Relaxed structures from a DFT study of the Σ3 (441)/(225)[1-10] asymmetric tilt grain boundary in CsCl-type RuAl

They can include metastable forms and reference structures, such as a clean host or a free molecule. Learned potentials proposed many of the starting structures, and made any amorphous part.

One form of the boundary (96 Al and 96 Ru atoms), relaxed in r2SCAN:
192
Lattice="8.4373 0 0 2.1093 12.1171 0.0012 -0.01 -3.8644 25.4948" pbc="T T T"
Ru 1.055 6.059 0
Ru 5.273 6.059 0
Al 3.164 4.585 0.275
Al 7.383 4.573 0.257
Ru 1.051 3.115 0.522
Ru 5.277 3.115 0.516
Al 3.159 1.648 0.783
Al 7.387 1.647 0.782
Ru 5.273 0.191 1.039
Ru 1.055 0.183 1.059
Al 5.275 10.821 1.337
Al 9.49 10.826 1.325
Ru 3.163 9.383 1.534
Ru 7.384 9.38 1.53
Al 5.275 7.895 1.8
Al 9.49 7.895 1.797
Ru 3.164 6.419 2.084
Ru 7.382 6.389 2.059
Al 1.06 4.979 2.308
Al 5.267 4.976 2.307
Ru 3.163 3.471 2.631
Ru 7.382 3.482 2.646
Al 1.053 1.987 2.868
Al 5.274 1.996 2.85
Ru 3.172 0.57 3.137
Ru 7.373 0.571 3.135
Al 7.382 11.203 3.33
Al 3.164 11.171 3.371
Al 7.383 8.233 3.667
Al 3.164 8.302 3.739
Ru 9.46 9.655 3.743
Ru 5.307 9.651 3.751
Ru 5.262 6.759 4.255
Ru 9.502 6.767 4.254
Al 3.163 5.259 4.424
Al 7.383 5.288 4.466
Ru 1.053 3.882 4.617
Ru 5.274 3.871 4.62
Al 3.162 2.372 4.938
Al 7.381 2.37 4.939
Al 3.064 -0.513 5.204
Al 7.477 -0.514 5.203
Ru 5.271 0.687 5.718
Ru 1.05 0.844 5.699
Ru 3.161 9.87 5.85
Ru 7.378 7.407 5.916
Ru 3.161 7.292 5.957
Al 7.378 10.026 5.978
Ru 5.298 5.719 6.611
Ru 9.458 5.728 6.613
Al 5.276 3.003 6.775
Al 1.041 3.077 6.801
Al 5.254 8.275 7.037
Al 9.503 8.281 7.033
Ru 5.255 10.764 7.358
Ru 9.502 10.766 7.357
Al 3.16 1.216 7.576
Al 7.377 1.215 7.579
Ru 7.364 3.845 7.713
Ru 3.171 3.853 7.673
Al 3.16 6.326 8.199
Al 7.376 6.346 8.163
Ru 3.159 8.966 8.308
Ru 7.378 8.963 8.299
Al 1.05 -0.603 8.588
Al 5.269 -0.608 8.613
Ru 1.053 1.917 8.855
Ru 5.265 1.911 8.858
Al 1.05 4.529 9.117
Al 5.267 4.522 9.117
Ru 5.265 7.087 9.364
Ru 9.49 7.089 9.362
Al 5.275 9.629 9.675
Al 9.481 9.632 9.676
Ru 3.157 0.095 9.879
Ru 7.381 0.098 9.881
Al 3.161 2.676 10.109
Al 7.376 2.679 10.112
Ru 3.158 5.208 10.423
Ru 7.378 5.22 10.416
Al 3.158 7.784 10.688
Al 7.378 7.801 10.663
Ru 3.16 10.362 10.928
Ru 7.377 10.366 10.947
Al 1.051 0.819 11.199
Al 5.268 0.814 11.195
Ru 1.051 3.386 11.441
Ru 5.267 3.385 11.446
Al 5.269 5.96 11.7
Al 9.486 5.963 11.704
Ru 5.269 8.526 11.973
Ru 9.486 8.528 11.975
Al 3.157 -1.009 12.223
Al 7.38 -1.01 12.227
Ru 3.162 1.563 12.486
Ru 7.375 1.567 12.481
Al 7.379 4.132 12.742
Al 3.158 4.124 12.753
Ru 3.161 6.688 13.014
Ru 7.375 6.692 13.009
Al 3.157 9.265 13.269
Al 7.38 9.264 13.272
Ru 1.05 -0.273 13.521
Ru 5.268 -0.271 13.522
Al 1.051 2.292 13.791
Al 5.268 2.295 13.795
Ru 5.27 4.87 14.049
Ru 9.485 4.869 14.054
Al 5.269 7.442 14.3
Al 9.486 7.436 14.296
Ru 3.16 -2.111 14.549
Ru 7.376 -2.107 14.567
Al 3.158 0.454 14.832
Al 7.379 0.471 14.807
Ru 3.159 3.035 15.08
Ru 7.379 3.047 15.072
Al 3.161 5.576 15.384
Al 7.376 5.579 15.386
Ru 3.156 8.157 15.614
Ru 7.38 8.16 15.616
Al 1.056 -1.377 15.819
Al 5.262 -1.374 15.821
Ru 1.047 1.166 16.133
Ru 5.271 1.168 16.131
Al 5.27 3.733 16.378
Al 9.487 3.726 16.378
Ru 5.271 6.345 16.637
Ru 9.484 6.339 16.641
Al 5.267 8.864 16.882
Al 9.487 8.858 16.907
Ru 3.158 -0.708 17.196
Ru 7.378 -0.711 17.187
Al 3.161 1.909 17.332
Al 7.376 1.93 17.296
Ru 3.172 4.411 17.782
Ru 7.366 4.402 17.822
Al 3.16 7.04 17.917
Al 7.376 7.04 17.919
Ru 1.035 -2.511 18.138
Ru 5.282 -2.509 18.138
Al 1.034 -0.026 18.462
Al 5.283 -0.02 18.459
Al 9.496 5.178 18.694
Al 5.261 5.252 18.72
Ru 1.078 2.527 18.882
Ru 5.239 2.537 18.884
Al 3.159 -1.771 19.517
Ru 7.376 0.963 19.538
Ru 7.376 -1.614 19.646
Ru 3.158 0.848 19.579
Ru 9.486 7.411 19.797
Ru 5.265 7.568 19.777
Al 3.059 8.769 20.292
Al 7.473 8.768 20.291
Al 3.156 5.885 20.556
Al 7.375 5.883 20.557
Ru 5.263 4.384 20.876
Ru 9.483 4.373 20.878
Al 3.154 2.967 21.029
Al 7.374 2.996 21.071
Ru 1.034 1.488 21.241
Ru 5.275 1.496 21.24
Ru 5.23 -1.396 21.744
Ru 1.077 -1.4 21.753
Al 3.154 0.022 21.829
Al 7.372 -0.046 21.756
Al 7.373 -2.916 22.124
Al 3.155 -2.948 22.165
Ru 3.163 7.684 22.36
Ru 7.365 7.685 22.358
Al 5.263 6.259 22.645
Al 9.484 6.268 22.627
Ru 3.154 4.773 22.85
Ru 7.373 4.784 22.864
Al 5.27 3.279 23.188
Al 9.476 3.276 23.188
Ru 7.373 1.836 23.411
Ru 3.155 1.867 23.436
Al 1.046 0.36 23.698
Al 5.262 0.361 23.695
Ru 3.153 -1.125 23.965
Ru 7.374 -1.128 23.961
Al 1.047 -2.571 24.17
Al 5.262 -2.566 24.158
Ru 9.482 8.072 24.436
Ru 5.264 8.064 24.456
Al 3.15 6.608 24.713
Al 7.377 6.608 24.712
Ru 5.26 5.14 24.979
Ru 9.486 5.14 24.973
Al 3.154 3.683 25.238
Al 7.373 3.671 25.221

One form of the boundary (48 Al and 48 Ru atoms), relaxed in r2SCAN:
96
Lattice="4.2186 0 0 2.1093 12.1171 0.0011 0 -3.845 25.676" pbc="T T T"
Al 2.109 0 0
Ru 2.109 10.643 0.237
Al 4.219 9.172 0.486
Ru 2.109 7.702 0.771
Al 4.219 6.229 1.052
Ru 2.109 4.78 1.325
Al 4.219 3.353 1.497
Ru 2.109 1.825 1.917
Al 4.219 0.292 2.08
Ru 4.219 11.013 2.31
Al 2.109 9.514 2.575
Ru 4.219 8.048 2.86
Al 2.109 6.641 3.044
Ru 4.219 5.059 3.525
Al 2.109 3.69 3.633
Ru 4.219 2.213 3.836
Al 2.109 0.653 4.21
Al 4.219 9.935 4.481
Ru 2.109 11.282 4.527
Al 4.219 7.001 5.134
Ru 2.109 8.469 5.176
Ru 2.109 5.625 5.429
Al 4.219 3.98 5.884
Ru 4.219 1.269 5.969
Ru 2.109 -0.385 6.604
Al 4.219 9.125 6.837
Al 2.109 2.086 7.15
Ru 2.109 4.629 7.5
Al 2.109 7.353 7.589
Ru 2.109 9.893 7.816
Al 4.219 0.248 8.275
Ru 4.219 2.941 8.273
Al 4.219 5.474 8.727
Ru 4.219 8.018 8.997
Al 4.219 10.613 9.168
Ru 2.109 1.035 9.447
Al 2.109 3.539 9.839
Ru 2.109 6.178 9.891
Al 2.109 8.777 10.206
Ru 4.219 -0.811 10.527
Al 4.219 1.76 10.757
Ru 4.219 4.316 11.026
Al 4.219 6.873 11.278
Ru 4.219 9.477 11.536
Al 2.109 -0.076 11.807
Ru 2.109 2.471 12.088
Al 2.109 5.065 12.295
Ru 2.109 7.63 12.553
Al 0 -1.921 12.838
Ru 4.219 0.644 13.124
Al 4.219 3.209 13.382
Ru 4.219 5.803 13.588
Al 4.219 8.35 13.87
Ru 2.109 -1.203 14.14
Al 2.109 1.401 14.398
Ru 2.109 3.959 14.651
Al 2.109 6.514 14.92
Ru 2.109 9.085 15.15
Al 4.219 -0.503 15.47
Ru 4.219 2.097 15.785
Al 4.219 4.735 15.837
Ru 4.219 7.24 16.229
Al 2.109 -2.339 16.509
Ru 2.109 0.257 16.679
Al 2.109 2.8 16.949
Ru 2.109 5.334 17.403
Al 2.109 8.026 17.401
Ru 4.219 -1.619 17.86
Al 4.219 0.921 18.087
Ru 4.219 3.646 18.177
Al 4.219 6.189 18.526
Al 2.109 -0.85 18.84
Ru 4.219 8.659 19.073
Ru 2.109 7.006 19.707
Al 2.109 4.294 19.793
Ru 4.219 2.65 20.248
Ru 4.219 -0.195 20.5
Al 2.109 1.274 20.543
Ru 4.219 -3.008 21.15
Al 2.109 -1.661 21.195
Al 4.219 7.621 21.467
Ru 2.109 6.061 21.841
Al 4.219 4.584 22.043
Ru 2.109 3.215 22.151
Al 4.219 1.633 22.632
Ru 2.109 0.226 22.816
Al 4.219 -1.239 23.101
Ru 2.109 -2.738 23.366
Al 2.109 7.982 23.597
Ru 4.219 6.45 23.76
Al 2.109 4.922 24.179
Ru 4.219 3.494 24.352
Al 2.109 2.046 24.625
Ru 4.219 0.572 24.906
Al 2.109 -0.898 25.19
Ru 4.219 -2.369 25.439

One form of the boundary (50 Al and 50 Ru atoms), relaxed in r2SCAN:
100
Lattice="4.2186 0 0 2.1093 12.1171 -0.0002 0 -4.5805 26.6038" pbc="T T T"
Al 2.109 0 0
Ru 2.109 10.62 0.312
Al 4.219 9.138 0.57
Ru 2.109 7.684 0.823
Al 4.219 6.231 1.11
Ru 2.109 4.805 1.25
Al 4.219 3.334 1.5
Ru 2.109 1.851 1.774
Al 4.219 0.428 1.984
Ru 4.219 11 2.34
Al 2.109 9.456 2.65
Ru 4.219 8.047 2.972
Al 2.109 6.586 3.157
Al 2.109 3.72 3.461
Ru 4.219 5.078 3.466
Ru 4.219 2.208 3.921
Al 2.109 0.704 4.086
Ru 4.219 -0.671 4.267
Al 4.219 9.919 4.632
Al 4.219 6.861 5.203
Ru 2.109 8.361 5.325
Ru 2.109 5.422 5.585
Ru 2.109 2.672 5.667
Ru 4.219 1.201 6.246
Al 4.219 4.049 6.213
Al 2.109 10.619 6.407
Al 4.219 8.806 7.159
Ru 2.109 -0.712 7.272
Al 2.109 1.698 7.841
Ru 2.109 4.326 7.825
Al 2.109 6.921 7.854
Ru 2.109 9.414 8.401
Al 4.219 -0.047 8.71
Ru 4.219 2.572 8.85
Al 4.219 5.087 9.128
Ru 4.219 7.619 9.379
Al 4.219 10.217 9.659
Ru 2.109 0.634 10.003
Al 2.109 3.205 10.249
Ru 2.109 5.801 10.32
Al 2.109 8.351 10.72
Ru 4.219 -1.188 10.987
Al 4.219 1.407 11.231
Ru 4.219 3.956 11.484
Al 4.219 6.509 11.711
Ru 4.219 9.093 11.996
Al 2.109 -0.465 12.305
Ru 2.109 2.116 12.556
Al 2.109 4.694 12.745
Ru 2.109 7.243 13.026
Al 0 -2.291 13.302
Ru 4.219 0.293 13.578
Al 4.219 2.842 13.859
Ru 4.219 5.42 14.048
Al 4.219 8.001 14.299
Ru 2.109 -1.557 14.608
Al 2.109 1.027 14.892
Ru 2.109 3.58 15.12
Al 2.109 6.129 15.372
Ru 2.109 8.725 15.617
Al 4.219 -0.815 15.884
Ru 4.219 1.735 16.284
Al 4.219 4.331 16.355
Ru 4.219 6.902 16.601
Al 2.109 -2.681 16.945
Ru 2.109 -0.082 17.224
Al 2.109 2.449 17.475
Ru 2.109 4.964 17.754
Al 2.109 7.583 17.894
Ru 4.219 -1.878 18.202
Al 4.219 0.615 18.749
Ru 4.219 3.21 18.779
Al 4.219 5.838 18.763
Ru 4.219 8.248 19.332
Al 2.109 -1.27 19.445
Al 4.219 -3.083 20.197
Al 2.109 3.487 20.39
Ru 2.109 6.336 20.358
Ru 4.219 4.864 20.937
Ru 4.219 2.114 21.019
Ru 4.219 -0.825 21.279
Al 2.109 0.675 21.401
Al 2.109 -2.383 21.971
Ru 2.109 8.207 22.337
Al 4.219 6.832 22.518
Ru 2.109 5.328 22.683
Ru 2.109 2.458 23.137
Al 4.219 3.816 23.143
Al 4.219 0.95 23.446
Ru 2.109 -0.511 23.632
Al 4.219 -1.92 23.953
Ru 2.109 -3.464 24.263
Al 2.109 7.108 24.62
Ru 4.219 5.685 24.83
Al 2.109 4.202 25.104
Ru 4.219 2.731 25.354
Al 2.109 1.306 25.494
Ru 4.219 -0.147 25.781
Al 2.109 -1.602 26.034
Ru 4.219 -3.084 26.292

One form of the boundary (48 Al and 48 Ru atoms), relaxed in r2SCAN:
96
Lattice="4.2186 0 0 2.1093 12.1171 0.0033 2.1093 -2.5257 25.5677" pbc="T T T"
Ru 1.055 6.059 0
Al 3.164 4.594 0.279
Ru 1.055 3.144 0.492
Al 3.164 1.673 0.796
Ru 1.055 0.176 1.03
Al 5.273 10.849 1.282
Ru 3.164 9.347 1.543
Al 5.273 7.856 1.853
Ru 3.164 6.408 2.102
Al 5.273 4.958 2.307
Al 1.055 2.054 2.745
Ru 3.164 3.494 2.684
Ru 3.164 0.579 3.141
Al 3.164 11.145 3.343
Ru 5.273 9.75 3.598
Al 3.164 8.244 3.848
Ru 5.273 6.676 4.255
Al 3.164 5.316 4.476
Ru 5.273 3.813 4.727
Ru 1.055 0.963 5.012
Al 3.164 2.421 5.181
Al 5.273 11.565 5.374
Al 5.273 8.665 5.684
Ru 3.164 10.041 5.998
Ru 3.164 7.146 6.298
Al 5.273 5.42 6.831
Ru 5.273 2.838 6.983
Al 1.055 0.116 7.14
Ru 5.273 7.796 7.848
Ru 3.164 1.051 7.889
Al 5.273 10.436 7.93
Al 3.164 3.592 8.27
Ru 3.164 6.193 8.546
Al 3.164 8.707 9.014
Ru 3.164 11.195 9.196
Al 5.273 1.701 9.418
Ru 5.273 4.332 9.453
Al 5.273 6.801 10.105
Ru 5.273 9.39 10.234
Al 3.164 -0.116 10.418
Ru 3.164 2.457 10.613
Al 3.164 4.985 10.931
Ru 3.164 7.534 11.304
Al 3.164 10.114 11.547
Ru 5.273 0.596 11.701
Al 5.273 3.169 11.908
Ru 5.273 5.691 12.322
Al 5.273 8.271 12.599
Ru 3.164 -1.259 12.784
Al 3.164 1.327 12.97
Ru 3.164 3.908 13.247
Al 3.164 6.429 13.661
Ru 3.164 9.002 13.867
Al 5.273 -0.516 14.021
Ru 5.273 2.064 14.264
Al 5.273 4.613 14.637
Ru 5.273 7.141 14.955
Al 5.273 9.714 15.151
Ru 3.164 0.209 15.335
Al 3.164 2.798 15.464
Ru 3.164 5.266 16.115
Al 3.164 7.897 16.15
Ru 5.273 -1.597 16.372
Al 5.273 0.892 16.554
Ru 5.273 3.406 17.022
Al 5.273 6.007 17.299
Al 3.164 -0.838 17.638
Ru 3.164 1.802 17.72
Ru 5.273 8.548 17.68
Al 7.383 9.483 18.429
Ru 3.164 6.76 18.585
Al 3.164 4.179 18.737
Ru 5.273 2.452 19.27
Ru 5.273 -0.443 19.571
Al 3.164 0.933 19.884
Al 3.164 -1.967 20.195
Al 5.273 7.177 20.388
Ru 7.383 8.635 20.557
Ru 3.164 5.785 20.841
Al 5.273 4.282 21.093
Ru 3.164 2.922 21.313
Al 5.273 1.354 21.72
Ru 3.164 -0.152 21.97
Al 5.273 -1.546 22.225
Ru 5.273 9.019 22.428
Al 7.383 7.544 22.824
Ru 5.273 6.104 22.884
Al 3.164 4.641 23.262
Ru 5.273 3.191 23.467
Al 3.164 1.742 23.715
Ru 5.273 0.251 24.025
Al 3.164 -1.25 24.287
Ru 7.383 9.422 24.538
Al 5.273 7.925 24.772
Ru 7.383 6.454 25.076
Al 5.273 5.004 25.289
